Relaxed structures from a DFT study of these cases:
- bis(ethylcyclopentadienyl)ruthenium adsorbed on a full inhibitor layer of butylphosphonic acid (bound by BuPO3H2 + H* → PC4H10O3* + H2; 5.1 per nm²) on Si(100)-(2×1), with one H on each dimer atom
- the reaction Si-H* + Ru(EtCp)2 → Si-Ru(EtCp)* + EtCpH (Ru(EtCp)2 = bis(ethylcyclopentadienyl)ruthenium) at a full inhibitor layer of butylphosphonic acid (bound by BuPO3H2 + H* → PC4H10O3* + H2; 5.1 per nm²) on Si(100)-(2×1), with one H on each dimer atom
- the reaction [C4H9O3P]H* + Ru(EtCp)2 → [C4H9O3P]Ru(EtCp)* + EtCpH (Ru(EtCp)2 = bis(ethylcyclopentadienyl)ruthenium) at a full inhibitor layer of butylphosphonic acid (bound by BuPO3H2 + H* → PC4H10O3* + H2; 5.1 per nm²) on Si(100)-(2×1), with one H on each dimer atom
- bis(ethylcyclopentadienyl)ruthenium adsorbed on a full inhibitor layer of butylphosphonic acid (bound by BuPO3H2 + H* → PC4H10O3* + H2; 5.1 per nm²), less one molecule per cell, on Si(100)-(2×1), with one H on each dimer atom
- the reaction [C4H9O3P]H* + Ru(EtCp)2 → [C4H9O3P]Ru(EtCp)* + EtCpH (Ru(EtCp)2 = bis(ethylcyclopentadienyl)ruthenium) at a full inhibitor layer of butylphosphonic acid (bound by BuPO3H2 + H* → PC4H10O3* + H2; 5.1 per nm²), less one molecule per cell, on Si(100)-(2×1), with one H on each dimer atom
- the reaction Si-H* + Ru(EtCp)2 → Si-Ru(EtCp)* + EtCpH (Ru(EtCp)2 = bis(ethylcyclopentadienyl)ruthenium) at a full inhibitor layer of butylphosphonic acid (bound by BuPO3H2 + H* → PC4H10O3* + H2; 5.1 per nm²), less one molecule per cell, on Si(100)-(2×1), with one H on each dimer atom

They can include metastable forms and reference structures, such as a clean host or a free molecule. Learned potentials proposed many of the starting structures, and made any amorphous part.

A slab (C38H96O18P6RuSi56), relaxed in r2SCAN+rVV10 with the first 32 atoms held:
215
Lattice="10.8715 0 0 0 10.8715 0 0 0 35" pbc="T T F"
H 0.806 0.806 6.005
H 6.239 0.804 6
H 1.912 1.912 6.005
H 7.35 1.914 6
H 3.524 3.524 6.005
H 8.957 3.522 6
H 4.63 4.63 6.005
H 10.068 4.632 6
H 0.804 6.239 6
H 6.242 6.242 6.005
H 7.348 7.348 6.005
H 1.914 7.35 6
H 3.522 8.957 6
H 8.959 8.959 6.005
H 4.632 10.068 6
H 10.066 10.066 6.005
Si 0 0 6.928
Si 5.436 0 6.928
Si 2.718 2.718 6.928
Si 8.154 2.718 6.928
Si 0 5.436 6.928
Si 5.436 5.436 6.928
Si 2.718 8.154 6.928
Si 8.154 8.154 6.928
Si 4.077 1.359 8.287
Si 9.513 1.359 8.287
Si 1.359 4.077 8.287
Si 6.795 4.077 8.287
Si 4.077 6.795 8.287
Si 9.513 6.795 8.287
Si 1.359 9.513 8.287
Si 6.795 9.513 8.287
Si 5.457 2.7 9.641
Si 10.84 2.75 9.637
Si 8.164 5.427 9.65
Si 2.693 5.456 9.646
Si 0.024 8.123 9.642
Si 5.424 8.175 9.645
Si 2.747 10.843 9.633
Si 8.137 0.013 9.651
Si 1.358 1.356 10.885
Si 4.076 4.078 10.925
Si 9.517 9.489 10.932
Si 6.793 6.808 10.956
Si 6.798 1.368 11.071
Si 9.501 4.091 11.075
Si 1.345 6.783 11.085
Si 4.092 9.514 11.07
Si 0.014 0.002 12.21
Si 2.706 2.699 12.213
Si 5.418 5.443 12.264
Si 8.181 8.139 12.301
Si 2.731 8.145 12.446
Si 5.438 0.02 12.469
Si 8.143 2.739 12.469
Si 10.854 5.424 12.498
Si 9.607 1.317 13.67
Si 4.003 1.442 13.71
Si 1.416 3.968 13.694
Si 6.702 4.143 13.74
Si 6.882 9.501 13.738
Si 1.351 9.604 13.678
Si 4.114 6.74 13.751
Si 9.456 6.827 13.827
Si 0.505 2.181 14.946
Si 4.893 3.229 14.943
Si 3.165 4.924 14.934
Si 5.941 7.705 14.886
Si 10.439 8.703 14.867
Si 8.751 10.39 14.886
Si 2.248 0.497 14.957
Si 7.58 5.936 14.989
H 0.024 2.521 16.303
H 5.285 2.788 16.301
O 2.452 5.295 16.421
O 5.552 8.266 16.433
O 0.022 8.536 16.5
O 2.808 10.835 16.454
O 8.732 10.772 16.509
O 7.71 5.553 16.609
O 10.377 6.096 16.71
O 8.258 3.126 17.01
O 4.953 5.917 17.035
O 2.653 2.935 17.221
H 0.116 5.085 17.328
H 7.407 2.019 17.441
P 10.267 7.417 17.419
P 4.813 7.342 17.484
O 3.329 7.715 17.515
P 2.171 4.306 17.601
P 7.71 4.37 17.63
H 5.626 4.909 17.679
O 8.786 7.779 17.652
O 7.021 1.147 17.846
H 1.91 1.957 17.923
O 0.654 4.337 17.884
P 2.678 0.03 18.019
P 8.203 0.153 17.956
H 2.919 8.582 18.01
O 6.242 4.183 18.114
H 8.404 8.67 18.105
H 4.484 1.548 18.249
H 5.017 10.755 18.293
O 1.597 1.076 18.386
H 9.76 1.872 18.409
H 10.435 0.278 18.636
O 2.298 9.575 18.605
O 7.768 9.752 18.619
C 4.247 0.565 18.662
H 1.338 7.428 18.721
C 9.554 0.888 18.84
H 6.622 7.287 18.97
C 0.279 7.361 18.971
C 5.629 7.745 19.021
H 5.821 8.819 18.974
H 9.594 4.499 19.087
H 4.007 4.574 19.065
C 2.95 4.842 19.122
C 8.583 4.913 19.114
H 8.662 5.999 19.055
H 2.88 5.928 19.186
H 0.109 6.343 19.337
H 0.115 9.379 19.708
C 10.794 8.363 20.06
C 4.219 0.596 20.194
H 2.256 3.102 20.217
C 9.293 0.969 20.343
H 5.823 2.014 20.347
C 2.301 4.19 20.346
C 4.921 7.403 20.323
H 3.895 7.789 20.298
H 9.727 8.299 20.307
H 1.262 4.525 20.432
C 7.864 4.543 20.413
H 6.856 4.97 20.399
H 6.327 0.346 20.494
H 3.419 1.265 20.532
H 8.335 1.464 20.533
H 7.725 3.459 20.481
H 4.848 6.321 20.453
H 3.964 10.473 20.579
H 10.477 2.731 20.662
C 5.544 1.052 20.791
H 9.195 10.83 20.754
H 0.485 1.24 20.883
H 1.821 8.085 21.002
C 10.392 1.721 21.081
C 0.767 8.099 21.303
H 5.801 9.079 21.335
H 4.092 4.199 21.541
C 5.651 8.009 21.517
C 3.047 4.522 21.632
H 8.796 6.112 21.561
H 6.657 7.576 21.58
H 9.572 4.548 21.734
C 8.594 5.036 21.656
H 0.541 7.095 21.686
H 3.07 5.61 21.759
H 0.848 10.129 22.031
C 5.486 1.166 22.308
C 0.563 9.138 22.393
C 10.119 1.778 22.576
H 4.766 1.927 22.619
H 6.458 1.436 22.729
H 10.39 9.182 22.712
H 5.179 0.22 22.766
H 9.145 2.233 22.775
H 2.376 2.794 22.76
C 4.902 7.808 22.826
H 3.896 8.236 22.764
C 2.408 3.883 22.855
C 7.775 4.772 22.913
H 6.846 5.349 22.899
H 10.101 0.774 23.001
H 7.495 3.718 22.983
H 1.381 4.235 22.98
H 0.001 2.356 23.112
H 4.792 6.746 23.064
H 1.166 8.921 23.278
H 7.306 10.05 23.283
H 7.746 7.417 23.681
H 5.422 8.283 23.66
H 2.956 4.125 23.769
H 8.321 5.031 23.821
H 10.549 6.178 23.88
C 7.958 9.62 24.028
C 8.194 8.227 24.237
C 0.005 6.31 24.915
H 0.82 7.036 24.911
C 8.751 10.342 24.971
H 8.796 0.543 25.07
H 0.399 5.355 25.27
C 9.133 8.076 25.307
H 6.501 5.908 25.412
H 8.939 6.023 25.82
C 9.719 6.79 25.794
H 4.609 8.056 25.766
C 9.478 9.393 25.751
H 4.858 5.671 26.004
Ru 7.345 9.08 26.06
H 4.903 10.696 26.184
C 5.913 5.549 26.259
H 6.101 4.481 26.383
C 5.275 8.509 26.483
H 10.172 9.622 26.547
C 5.427 9.91 26.706
H 10.062 6.919 26.824
C 6.144 7.805 27.377
C 6.271 6.321 27.523
C 6.392 10.086 27.742
H 7.297 6.088 27.826
H 6.729 0.158 28.144
C 6.833 8.791 28.154
H 5.629 5.987 28.347
H 7.562 8.584 28.923

A slab (C38H96O18P6RuSi56), relaxed in r2SCAN+rVV10 with the first 32 atoms held:
215
Lattice="10.8715 0 0 0 10.8715 0 0 0 35" pbc="T T F"
H 0.806 0.806 6.005
H 6.239 0.804 6
H 1.912 1.912 6.005
H 7.35 1.914 6
H 3.524 3.524 6.005
H 8.957 3.522 6
H 4.63 4.63 6.005
H 10.068 4.632 6
H 0.804 6.239 6
H 6.242 6.242 6.005
H 7.348 7.348 6.005
H 1.914 7.35 6
H 3.522 8.957 6
H 8.959 8.959 6.005
H 4.632 10.068 6
H 10.066 10.066 6.005
Si 0 0 6.928
Si 5.436 0 6.928
Si 2.718 2.718 6.928
Si 8.154 2.718 6.928
Si 0 5.436 6.928
Si 5.436 5.436 6.928
Si 2.718 8.154 6.928
Si 8.154 8.154 6.928
Si 4.077 1.359 8.287
Si 9.513 1.359 8.287
Si 1.359 4.077 8.287
Si 6.795 4.077 8.287
Si 4.077 6.795 8.287
Si 9.513 6.795 8.287
Si 1.359 9.513 8.287
Si 6.795 9.513 8.287
Si 5.457 2.7 9.641
Si 10.84 2.75 9.637
Si 8.164 5.427 9.65
Si 2.693 5.456 9.646
Si 0.024 8.123 9.642
Si 5.424 8.175 9.645
Si 2.747 10.843 9.633
Si 8.137 0.013 9.652
Si 1.358 1.356 10.885
Si 4.076 4.078 10.925
Si 9.516 9.489 10.933
Si 6.793 6.808 10.955
Si 6.798 1.368 11.072
Si 9.502 4.091 11.075
Si 1.346 6.783 11.086
Si 4.092 9.514 11.07
Si 0.013 0.003 12.21
Si 2.706 2.699 12.213
Si 5.418 5.443 12.264
Si 8.181 8.138 12.302
Si 2.732 8.145 12.446
Si 5.438 0.019 12.469
Si 8.144 2.738 12.469
Si 10.854 5.425 12.499
Si 9.607 1.317 13.671
Si 4.003 1.441 13.71
Si 1.416 3.968 13.695
Si 6.702 4.143 13.738
Si 6.882 9.5 13.738
Si 1.351 9.604 13.677
Si 4.115 6.741 13.752
Si 9.457 6.828 13.828
Si 0.505 2.18 14.946
Si 4.895 3.229 14.942
Si 3.167 4.923 14.933
Si 5.942 7.706 14.89
Si 10.44 8.704 14.868
Si 8.75 10.389 14.886
Si 2.248 0.496 14.957
Si 7.581 5.936 14.989
H 0.024 2.52 16.304
H 5.286 2.789 16.3
O 2.459 5.295 16.421
O 5.552 8.269 16.436
O 0.023 8.54 16.502
O 2.806 10.83 16.453
O 8.731 10.769 16.508
O 7.713 5.547 16.607
O 10.384 6.1 16.711
O 8.25 3.116 17
O 4.959 5.921 17.046
O 2.651 2.934 17.216
H 0.119 5.095 17.326
H 7.411 2.015 17.44
P 10.268 7.422 17.421
P 4.813 7.347 17.49
O 3.329 7.717 17.517
P 2.173 4.306 17.6
P 7.711 4.362 17.625
H 5.63 4.91 17.686
O 8.787 7.778 17.651
O 7.024 1.143 17.85
H 1.912 1.959 17.919
O 0.656 4.342 17.883
P 2.679 0.031 18.018
P 8.205 0.148 17.957
H 2.918 8.585 18.015
O 6.244 4.179 18.115
H 8.4 8.671 18.107
H 4.489 1.546 18.229
H 5.018 10.752 18.293
O 1.599 1.077 18.384
H 9.771 1.859 18.406
H 10.436 0.262 18.635
O 2.302 9.578 18.61
O 7.768 9.746 18.618
C 4.249 0.569 18.654
H 1.337 7.424 18.731
C 9.56 0.878 18.839
H 8.677 5.987 19.037
H 6.623 7.308 18.977
C 0.277 7.362 18.976
C 5.624 7.756 19.028
H 5.805 8.832 18.985
H 9.601 4.482 19.073
H 4.009 4.558 19.066
C 2.954 4.837 19.12
C 8.593 4.901 19.103
H 2.896 5.924 19.18
H 0.1 6.344 19.338
H 0.147 9.375 19.732
C 10.791 8.361 20.069
C 4.222 0.619 20.186
H 2.235 3.11 20.22
C 9.302 0.963 20.342
H 5.846 2.016 20.316
C 2.299 4.197 20.348
C 4.92 7.401 20.329
H 3.891 7.78 20.307
H 9.718 8.321 20.291
H 1.267 4.55 20.437
C 7.881 4.546 20.409
H 6.875 4.978 20.401
H 6.324 0.344 20.504
H 3.429 1.302 20.514
H 8.347 1.467 20.533
H 7.738 3.464 20.49
H 4.855 6.317 20.451
H 10.502 2.715 20.649
H 3.954 10.504 20.583
C 5.55 1.068 20.78
H 9.197 10.826 20.756
H 0.497 1.218 20.881
C 10.409 1.71 21.075
H 1.786 8.001 21.052
C 0.727 8.062 21.329
H 5.78 9.077 21.356
H 4.097 4.181 21.531
H 8.833 6.124 21.524
C 5.647 8.003 21.526
C 3.057 4.519 21.629
C 8.629 5.051 21.636
H 6.66 7.584 21.579
H 9.606 4.56 21.705
H 0.449 7.069 21.707
H 3.098 5.605 21.755
H 0.903 10.083 22.072
C 5.484 1.218 22.293
C 0.546 9.109 22.416
C 10.137 1.782 22.569
H 4.78 2.003 22.582
H 6.459 1.473 22.715
H 10.366 9.215 22.694
H 5.149 0.29 22.77
H 9.163 2.239 22.764
H 2.363 2.803 22.761
C 4.909 7.776 22.838
H 3.898 8.193 22.788
C 2.421 3.89 22.859
C 7.831 4.809 22.909
H 6.905 5.392 22.904
H 10.118 0.783 23.008
H 7.545 3.758 23.002
H 1.402 4.263 22.999
H 0.018 2.367 23.098
H 4.812 6.709 23.06
H 1.099 8.852 23.323
H 7.145 10.066 23.308
H 7.818 7.477 23.675
H 5.428 8.245 23.675
H 2.987 4.116 23.765
H 8.396 5.08 23.803
C 7.864 9.69 24.02
C 8.224 8.321 24.212
H 10.696 6.754 24.922
C 8.635 10.475 24.929
H 8.595 0.677 25.034
C 9.226 8.248 25.232
H 6.703 5.886 25.386
H 9.221 6.174 25.665
C 9.934 7.005 25.672
C 9.476 9.59 25.671
H 4.703 7.962 25.839
H 5.081 5.576 25.999
Ru 7.392 9.102 26.071
C 6.143 5.49 26.235
H 6.374 4.428 26.339
H 4.896 10.603 26.325
H 10.178 9.883 26.437
C 5.371 8.424 26.549
C 5.469 9.826 26.808
C 10.588 7.111 27.042
H 0.505 7.866 27.049
H 0.167 6.161 27.333
C 6.302 7.737 27.393
C 6.493 6.256 27.505
H 7.533 6.059 27.785
H 9.851 7.39 27.799
C 6.46 10.016 27.817
H 6.77 0.091 28.233
C 6.972 8.732 28.174
H 5.881 5.883 28.336
H 7.735 8.537 28.914

A slab (C38H96O18P6RuSi56), relaxed in r2SCAN+rVV10 with the first 32 atoms held:
215
Lattice="10.8715 0 0 0 10.8715 0 0 0 35" pbc="T T F"
H 0.806 0.806 6.005
H 6.239 0.804 6
H 1.912 1.912 6.005
H 7.35 1.914 6
H 3.524 3.524 6.005
H 8.957 3.522 6
H 4.63 4.63 6.005
H 10.068 4.632 6
H 0.804 6.239 6
H 6.242 6.242 6.005
H 7.348 7.348 6.005
H 1.914 7.35 6
H 3.522 8.957 6
H 8.959 8.959 6.005
H 4.632 10.068 6
H 10.066 10.066 6.005
Si 0 0 6.928
Si 5.436 0 6.928
Si 2.718 2.718 6.928
Si 8.154 2.718 6.928
Si 0 5.436 6.928
Si 5.436 5.436 6.928
Si 2.718 8.154 6.928
Si 8.154 8.154 6.928
Si 4.077 1.359 8.287
Si 9.513 1.359 8.287
Si 1.359 4.077 8.287
Si 6.795 4.077 8.287
Si 4.077 6.795 8.287
Si 9.513 6.795 8.287
Si 1.359 9.513 8.287
Si 6.795 9.513 8.287
Si 5.457 2.7 9.641
Si 10.84 2.749 9.637
Si 2.693 5.456 9.646
Si 0.024 8.123 9.642
Si 5.424 8.174 9.644
Si 2.747 10.843 9.633
Si 8.137 0.013 9.651
Si 8.164 5.427 9.65
Si 1.358 1.356 10.884
Si 4.076 4.078 10.924
Si 9.516 9.489 10.932
Si 6.793 6.808 10.956
Si 6.798 1.368 11.071
Si 9.502 4.09 11.074
Si 1.346 6.782 11.085
Si 4.093 9.514 11.07
Si 0.014 0.002 12.208
Si 2.706 2.699 12.211
Si 5.418 5.443 12.263
Si 8.18 8.139 12.302
Si 2.733 8.144 12.445
Si 5.439 0.018 12.469
Si 8.143 2.738 12.468
Si 10.855 5.424 12.497
Si 9.608 1.316 13.668
Si 4.002 1.441 13.708
Si 1.417 3.968 13.694
Si 6.702 4.142 13.738
Si 6.883 9.501 13.741
Si 1.351 9.603 13.675
Si 4.114 6.74 13.751
Si 9.456 6.825 13.825
Si 0.505 2.18 14.944
Si 4.893 3.227 14.941
Si 3.166 4.922 14.933
Si 5.941 7.704 14.89
Si 10.441 8.7 14.864
Si 8.755 10.389 14.885
Si 2.247 0.496 14.953
Si 7.581 5.935 14.988
H 0.024 2.52 16.302
H 5.285 2.784 16.297
O 2.456 5.293 16.421
O 5.551 8.263 16.438
O 2.806 10.831 16.45
O 0.026 8.529 16.496
O 8.748 10.771 16.509
O 7.713 5.548 16.607
O 10.381 6.089 16.706
O 8.264 3.119 16.999
O 4.958 5.912 17.037
O 2.652 2.931 17.213
H 0.118 5.084 17.325
H 7.412 2.012 17.431
P 10.27 7.411 17.415
P 4.818 7.336 17.491
O 3.335 7.708 17.53
P 2.174 4.302 17.599
P 7.715 4.36 17.623
O 8.79 7.772 17.649
H 5.631 4.899 17.674
O 7.026 1.14 17.836
H 1.913 1.955 17.917
O 0.658 4.337 17.886
P 2.678 0.026 18.015
P 8.211 0.149 17.953
H 2.92 8.58 18.019
O 6.245 4.169 18.103
H 8.408 8.665 18.101
H 4.489 1.537 18.24
H 5.017 10.743 18.284
O 1.6 1.074 18.383
H 9.76 1.873 18.42
H 10.438 0.281 18.646
O 2.295 9.572 18.6
O 7.775 9.747 18.612
C 4.249 0.556 18.654
H 1.341 7.417 18.719
C 9.555 0.887 18.847
H 6.628 7.265 18.976
C 0.282 7.351 18.967
C 5.64 7.735 19.025
H 5.844 8.807 18.974
H 9.593 4.48 19.089
H 4.014 4.554 19.061
C 2.958 4.827 19.121
C 8.584 4.9 19.11
H 8.669 5.986 19.051
H 2.893 5.913 19.194
H 0.109 6.333 19.331
H 0.12 9.368 19.71
C 10.795 8.352 20.058
C 4.226 0.587 20.186
H 2.235 3.083 20.191
C 9.284 0.961 20.348
H 5.835 1.999 20.335
C 2.308 4.166 20.34
C 4.93 7.408 20.331
H 3.909 7.808 20.305
H 9.727 8.289 20.301
H 1.278 4.523 20.444
C 7.854 4.534 20.404
H 6.848 4.965 20.382
H 6.334 0.329 20.47
H 3.431 1.261 20.527
H 8.324 1.456 20.533
H 7.709 3.451 20.471
H 4.841 6.327 20.466
H 3.967 10.466 20.573
H 10.464 2.722 20.684
C 5.556 1.036 20.777
H 9.183 10.821 20.754
H 0.471 1.231 20.908
H 1.817 8.072 21.01
C 10.377 1.711 21.098
C 0.762 8.082 21.304
H 5.845 9.073 21.33
H 4.112 4.107 21.513
C 5.671 8.008 21.521
C 3.076 4.453 21.625
H 8.784 6.096 21.564
H 6.667 7.553 21.589
H 9.546 4.526 21.748
C 8.573 5.022 21.656
H 0.535 7.075 21.68
H 3.127 5.536 21.776
H 0.841 10.106 22.05
C 5.51 1.142 22.294
C 0.547 9.113 22.399
C 10.089 1.762 22.59
H 4.795 1.903 22.617
H 6.487 1.41 22.707
H 2.366 2.717 22.715
H 10.37 9.158 22.704
H 5.206 0.195 22.75
H 9.109 2.211 22.781
C 2.435 3.801 22.84
C 4.915 7.835 22.83
H 3.923 8.294 22.766
C 7.732 4.763 22.899
H 6.808 5.348 22.87
H 10.073 0.757 23.013
H 7.443 3.712 22.964
H 1.421 4.182 22.99
H 10.833 2.345 23.135
H 4.771 6.777 23.07
H 1.135 8.886 23.291
H 7.369 10.085 23.39
H 7.729 7.426 23.713
H 5.449 8.294 23.664
H 3.003 4 23.752
H 8.265 5.018 23.817
H 10.501 6.082 23.845
C 8.025 9.614 24.107
C 8.218 8.207 24.277
C 10.847 6.188 24.876
H 0.808 6.895 24.872
C 8.858 10.286 25.056
H 8.931 0.483 25.19
H 0.353 5.219 25.21
H 6.368 5.981 25.282
C 9.168 7.997 25.33
H 4.694 5.887 25.822
H 8.91 5.939 25.798
C 9.715 6.681 25.78
H 4.624 8.301 25.794
C 9.564 9.292 25.802
C 5.722 5.637 26.092
Ru 7.431 9.046 26.127
H 5.793 4.55 26.155
H 5.173 10.867 26.4
C 5.33 8.635 26.539
H 10.265 9.476 26.604
H 10.073 6.773 26.81
C 5.616 9.998 26.864
C 6.125 6.29 27.408
C 6.14 7.787 27.364
H 7.117 5.941 27.71
C 6.606 10.004 27.893
H 5.437 5.968 28.199
C 6.927 8.644 28.199
H 7.048 0.008 28.346
H 7.655 8.311 28.926

A slab (C34H87O15P5RuSi56), relaxed in r2SCAN+rVV10 with the first 32 atoms held:
198
Lattice="10.8715 0 0 0 10.8715 0 0 0 35" pbc="T T F"
H 0.806 0.806 6.005
H 6.239 0.804 6
H 1.912 1.912 6.005
H 7.35 1.914 6
H 3.524 3.524 6.005
H 8.957 3.522 6
H 4.63 4.63 6.005
H 10.068 4.632 6
H 0.804 6.239 6
H 6.242 6.242 6.005
H 7.348 7.348 6.005
H 1.914 7.35 6
H 3.522 8.957 6
H 8.959 8.959 6.005
H 4.632 10.068 6
H 10.066 10.066 6.005
Si 0 0 6.928
Si 5.436 0 6.928
Si 2.718 2.718 6.928
Si 8.154 2.718 6.928
Si 0 5.436 6.928
Si 5.436 5.436 6.928
Si 2.718 8.154 6.928
Si 8.154 8.154 6.928
Si 4.077 1.359 8.287
Si 9.513 1.359 8.287
Si 1.359 4.077 8.287
Si 6.795 4.077 8.287
Si 4.077 6.795 8.287
Si 9.513 6.795 8.287
Si 1.359 9.513 8.287
Si 6.795 9.513 8.287
Si 8.134 0.016 9.649
Si 5.455 2.701 9.644
Si 10.847 2.74 9.644
Si 8.169 5.418 9.642
Si 2.699 5.456 9.646
Si 0.025 8.124 9.636
Si 5.415 8.18 9.649
Si 2.745 10.848 9.637
Si 1.365 1.354 10.909
Si 4.08 4.082 10.934
Si 6.796 6.8 10.932
Si 9.518 9.492 10.92
Si 6.787 1.359 11.073
Si 9.495 4.074 11.074
Si 1.36 6.796 11.076
Si 4.087 9.53 11.084
Si 2.724 2.702 12.237
Si 0.018 10.85 12.219
Si 5.442 5.445 12.261
Si 8.159 8.147 12.265
Si 5.437 0.024 12.499
Si 8.137 2.709 12.474
Si 10.861 5.43 12.456
Si 2.719 8.171 12.463
Si 9.583 1.263 13.67
Si 1.399 3.989 13.681
Si 6.703 4.12 13.749
Si 4.136 6.766 13.726
Si 9.462 6.843 13.747
Si 6.886 9.481 13.741
Si 1.311 9.586 13.733
Si 4.018 1.456 13.764
Si 2.205 0.538 14.943
Si 0.458 2.207 14.9
Si 3.186 4.949 14.858
Si 7.621 5.937 14.909
Si 5.965 7.681 14.908
Si 8.741 10.33 14.93
Si 4.888 3.268 14.99
Si 10.419 8.624 14.951
H 10.803 2.54 16.241
H 5.16 3.045 16.43
O 2.675 5.444 16.376
H 10.791 8.295 16.358
O 2.704 0.14 16.491
O 6.037 0.605 16.484
O 7.895 2.331 16.527
O 7.881 5.594 16.519
O 5.743 8.139 16.517
O 8.468 10.744 16.541
O 0.324 5.112 16.911
P 7.372 0.922 17.024
H 8.466 2.858 17.142
O 3.379 7.969 17.333
H 10.444 4.614 17.377
P 1.759 4.759 17.43
O 2.018 3.295 17.555
P 4.827 7.585 17.671
O 4.992 6.1 17.814
H 2.832 8.704 17.868
P 2.317 0.171 18.008
H 1.278 2.019 17.97
P 8.224 5.294 18.008
O 9.18 4.131 18.099
O 1.047 1.055 18.196
H 9.94 6.907 18.158
H 8.352 7.643 18.162
H 6.056 5.479 18.371
H 3.721 2.004 18.474
O 2.065 9.656 18.52
H 4.596 0.49 18.55
C 8.943 6.829 18.603
C 7.512 0.928 18.812
O 6.922 4.984 18.769
C 3.667 0.979 18.852
H 1.669 6.625 18.892
H 9.539 0.218 19.038
H 9.409 1.956 18.956
C 2.029 5.595 18.983
H 5.312 9.519 18.95
H 6.881 1.76 19.147
H 3.112 5.642 19.123
C 5.382 8.446 19.142
H 7.044 0.006 19.175
H 6.444 8.21 19.271
C 8.929 1.064 19.364
H 0.296 4.719 19.96
C 9.001 6.977 20.121
H 10.637 8.383 20.111
H 9.055 9.121 20.077
H 1.797 3.861 20.237
C 1.367 4.865 20.151
H 3.54 8.353 20.251
C 3.431 0.947 20.362
C 4.586 8.058 20.389
H 7.99 6.897 20.536
H 4.597 6.97 20.511
C 9.628 8.305 20.534
H 2.466 1.416 20.586
H 9.571 6.148 20.557
H 3.341 10.779 20.695
C 8.941 1.16 20.885
H 4.591 2.692 20.856
H 5.489 1.192 20.954
H 0.113 0.469 21.095
H 10.817 2.221 21.066
C 4.514 1.644 21.171
H 8.334 2.019 21.201
H 8.459 0.27 21.312
C 10.356 1.299 21.43
H 1.159 6.633 21.354
H 6.774 4.396 21.469
C 1.565 5.62 21.458
H 5.34 9.763 21.475
H 2.639 5.746 21.635
C 5.136 8.702 21.659
H 6.097 8.238 21.91
C 9.671 8.495 22.044
H 10.16 9.431 22.316
C 6.546 4.916 22.387
H 10.371 1.32 22.523
H 10.716 4.814 22.516
H 10.22 7.681 22.529
H 8.663 8.508 22.467
C 0.926 4.923 22.649
H 3.236 9.094 22.624
C 4.233 1.555 22.664
H 1.338 3.919 22.785
H 8.414 6.083 22.791
C 4.168 8.557 22.826
H 3.267 2.009 22.906
H 4.457 4.258 22.858
H 4.19 0.512 22.988
H 3.919 7.507 22.991
C 5.32 4.851 23.117
C 7.41 5.819 23.081
H 4.999 2.067 23.245
H 7.564 1.414 23.598
H 1.092 5.481 23.572
H 4.589 8.948 23.754
C 6.722 6.33 24.23
H 9.625 3.008 24.274
C 5.431 5.711 24.251
Ru 6.949 4.16 24.403
C 7.599 2.076 24.451
H 7.13 8.362 24.674
C 8.694 2.92 24.813
H 4.662 5.878 24.989
H 9.977 5.655 25.075
C 7.228 7.384 25.165
H 8.3 7.238 25.324
H 5.608 1.764 25.431
C 6.565 2.262 25.418
H 0.189 4.396 25.659
C 8.345 3.635 26.005
C 10.356 5.168 25.975
C 7.022 3.224 26.368
H 5.453 7.711 26.372
C 6.498 7.422 26.501
H 0.039 5.903 26.56
C 9.213 4.572 26.785
H 6.513 6.44 26.978
H 6.472 3.576 27.228
H 8.591 5.37 27.199
H 6.958 8.143 27.178
H 9.624 4.033 27.648
